Trigonal Cs3Ag3P2 from first principles

Cs3Ag3P2 was built from Cs3Li3As2 (R-3m; itself a constructed crystal) by replacing As by P, then replacing Li by Ag.

Structure relaxed by r2SCAN in our DFT code. Also run on that structure: the hybrid HSE06 (VASP). Relaxed separately: PBEsol (our DFT code) and the machine-learned potential PET-OMat-S.

Computing times, on virtual CPUs of a shared AMD EPYC server
Method | k-points | One run
r2SCAN (our DFT code) | 5×5×5 | 36 s on 1 CPU
PBEsol (our DFT code) | 5×5×5 | 20 s on 1 CPU
SCAN (GPAW) | 5×5×5 | not given
v2-sregTM (VASP) | 5×5×5 | not given
SCAN0 (VASP) | 3×3×3 | not given
HSE06 (VASP) | 3×3×3 | not given
PET-OMat-S | n/a | under 1 s on 1 CPU
One run is the wall time to compute the 8-atom cell from scratch, at fixed geometry with those k-points, plus any analysis of its bands, orbitals and charges, which differs between methods.

The formation energy's elemental references include orthorhombic P.

Band gap (eV): r2SCAN gives 1.78, HSE06 gives 2.14, PBEsol gives 1.43
Formation energy (eV/atom): r2SCAN gives −0.416, PBEsol gives −0.331, PET-OMat-S gives −0.342
Volume per atom (Å³): r2SCAN gives 31.86, PBEsol gives 30.24, PET-OMat-S gives 33.50
Mean static permittivity: r2SCAN gives 11.3, PBEsol gives 12.9
Bulk modulus (GPa): PBEsol gives 24, PET-OMat-S gives 18
Harmonic-mean hole mass (m_e): r2SCAN gives 1.10, PBEsol gives 1.03

In r2SCAN the gap is direct; the valence edge is mainly P p; the conduction edge is mainly Cs s. SCAN0 typically makes a semiconductor's gap 0.7 eV too wide. The hybrid SCAN0 in the program VASP disagrees on the band gap, giving 2.97 eV. BLYP in the program VASP disagrees on the volume per atom, giving 36.84 Å³.

At 0 K, r2SCAN finds no imaginary vibration at the zone centre.

{"space_group": "R-3m (No. 166, hexagonal axes)", "abc_angstrom": [6.398, 6.398, 21.568], "angles": [90, 90, 120], "sites": [["Ag", "9d", 0, 0.5, 0.5], ["P", "6c", 0, 0, 0.241], ["Cs", "3a", 0, 0, 0], ["Cs", "6c", 0, 0, 0.4072]]}